Relaxed surfaces of Ag24Po5Li8 (P-3)

Miller indices refer to the conventional cell with roughly a = 5.0 Å, c = 36.4 Å. A slab's termination, or an adsorbate's site, needn't be the most stable one. Unless it was free, the lattice is the bulk crystal's, which may come from another functional.

A (0001) slab (24 Ag, 8 Li and 5 Po atoms), relaxed in r2SCAN with the first 28 atoms held:
37
Lattice="4.9831 0 0 -2.4916 4.3155 0 0 0 48.5896" pbc="T T F"
Po 0 0 11.743
Li 2.492 1.439 12.654
Li 0 0 14.622
Po 2.492 1.439 15.552
Li 0 2.877 16.285
Li 2.492 1.439 18.586
Po 0 2.877 19.186
Ag 1.649 0.025 21.637
Ag 4.137 1.415 21.637
Ag 1.689 2.875 21.637
Ag 3.327 0.011 24.005
Ag 0.838 1.429 24.005
Ag 3.31 2.876 24.005
Ag 0 0 26.408
Ag 2.492 1.439 26.415
Ag 0 2.877 26.367
Ag -0.825 1.444 28.79
Ag 1.654 2.879 28.79
Ag -0.828 4.308 28.79
Ag 3.32 0.007 31.185
Ag 0.838 1.437 31.185
Ag 3.317 2.872 31.185
Ag 0 0 33.567
Ag 2.492 1.439 33.608
Ag 0 2.877 33.561
Ag -0.819 1.44 35.97
Ag 1.654 2.886 35.97
Ag -0.835 4.305 35.97
Li 2.492 1.439 7.394
Po 0 2.877 7.891
Li 0 0 8.89
Li 0 2.877 10.795
Ag 0.815 1.441 38.341
Ag -1.652 2.889 38.341
Ag 0.836 4.301 38.341
Po 2.492 1.439 40.829
Li 0 2.877 40.862

A (0001) slab (24 Ag, 8 Li and 5 Po atoms), relaxed in r2SCAN with the first 29 atoms held:
37
Lattice="4.9831 0 0 -2.4916 4.3155 0 0 0 48.9223" pbc="T T F"
Po 2.492 1.439 11.92
Li 0 2.877 12.654
Li 2.492 1.439 14.955
Po 0 2.877 15.555
Ag 1.649 0.025 18.006
Ag 4.137 1.415 18.006
Ag 1.689 2.875 18.006
Ag 3.327 0.011 20.374
Ag 0.838 1.429 20.374
Ag 3.31 2.876 20.374
Ag 0 2.877 22.736
Ag 0 0 22.777
Ag 2.492 1.439 22.784
Ag -0.825 1.444 25.159
Ag 1.654 2.879 25.159
Ag -0.828 4.308 25.159
Ag 3.32 0.007 27.554
Ag 0.838 1.437 27.554
Ag 3.317 2.872 27.554
Ag 0 0 29.936
Ag 0 2.877 29.93
Ag 2.492 1.439 29.977
Ag -0.819 1.44 32.339
Ag 1.654 2.886 32.339
Ag -0.835 4.305 32.339
Ag 0.802 1.44 34.707
Ag -1.645 2.9 34.707
Ag 0.843 4.29 34.707
Po 2.492 1.439 37.158
Li 0 2.877 7.55
Po 0 0 8.043
Li 2.492 1.439 9.055
Li 0 0 10.941
Li 0 2.877 37.813
Li 2.492 1.439 40.02
Po 0 2.877 40.856
Li 0 0 41.372
